Relaxed point defects in BiSc6C8Hf4 (R-3m)

Each is one defect in a periodic cell, named by the atoms that it adds and removes. Nearby atoms may have rearranged, and its site needn't be the most stable one. Unless it was free, the lattice is the bulk crystal's, which may come from another functional.

One interstitial He atom (Bi4C32HeHf16Sc24, net moment 0.8 μB), relaxed in r2SCAN with the lattice free:
77
Lattice="3.3416 5.7889 -0.0026 6.6841 -0.0006 -0.0025 -16.6981 -9.6407 -29.3637" pbc="T T T"
Bi -11.686 -6.743 -29.338
Bi -8.344 -6.743 -29.338
Bi -10.015 -3.848 -29.338
Bi -6.673 -3.849 -29.341
Sc -13.362 -7.71 -26.696
Sc -10.02 -7.711 -26.697
Sc -11.691 -4.816 -26.697
Sc -8.349 -4.816 -26.698
C -10.02 -5.781 -25.613
C -6.678 -5.781 -25.614
C -8.349 -2.886 -25.614
C -5.007 -2.887 -25.616
Hf -11.69 -6.745 -24.156
Hf -8.348 -6.745 -24.158
Hf -10.019 -3.851 -24.158
Hf -6.678 -3.851 -24.159
C -8.348 -4.815 -22.93
C -5.006 -4.815 -22.93
C -6.677 -1.921 -22.93
C -3.335 -1.921 -22.931
Hf -10.017 -5.779 -21.503
Hf -6.679 -5.78 -21.505
Hf -8.348 -2.888 -21.505
Hf -5.006 -2.886 -21.507
C -6.677 -3.851 -20.274
C -3.331 -3.852 -20.276
C -5.005 -0.953 -20.276
C -1.662 -0.956 -20.276
Sc -8.346 -4.814 -18.883
Sc -5.006 -4.82 -18.908
Sc -6.68 -1.919 -18.908
Sc -3.33 -1.918 -18.909
C -5.005 -2.885 -17.471
C -1.661 -2.888 -17.388
C -3.335 0.011 -17.388
C 0.012 0.011 -17.389
Sc -6.632 -3.825 -16.426
Sc -3.372 -3.826 -16.435
Sc -5.003 -1.001 -16.435
Sc -1.658 -0.953 -16.385
He -8.318 -4.799 -14.666
Sc -5.013 -2.89 -12.926
Sc -1.671 -2.844 -12.876
Sc -3.302 -0.019 -12.876
Sc -0.042 -0.02 -12.886
C -6.684 -3.855 -11.924
C -3.337 -3.856 -11.923
C -5.012 -0.956 -11.923
C -1.669 -0.96 -11.84
Sc -3.344 -1.926 -10.402
Sc 0.007 -1.926 -10.404
Sc -1.668 0.975 -10.404
Sc 1.672 0.97 -10.428
C -5.012 -2.889 -9.035
C -1.669 -2.891 -9.035
C -3.342 0.007 -9.035
C 0.004 0.007 -9.037
Hf -1.668 -0.959 -7.804
Hf 1.675 -0.957 -7.807
Hf 0.005 1.935 -7.807
Hf 3.344 1.935 -7.809
C -3.338 -1.923 -6.38
C 0.003 -1.923 -6.381
C -1.668 0.971 -6.381
C 1.674 0.971 -6.381
Hf 0.004 0.007 -5.152
Hf 3.346 0.006 -5.154
Hf 1.675 2.901 -5.154
Hf 5.016 2.9 -5.156
C -1.668 -0.959 -3.695
C 1.675 -0.959 -3.697
C 0.004 1.936 -3.697
C 3.346 1.936 -3.699
Sc 1.675 0.971 -2.613
Sc 5.017 0.971 -2.614
Sc 3.346 3.866 -2.614
Sc 6.688 3.865 -2.615
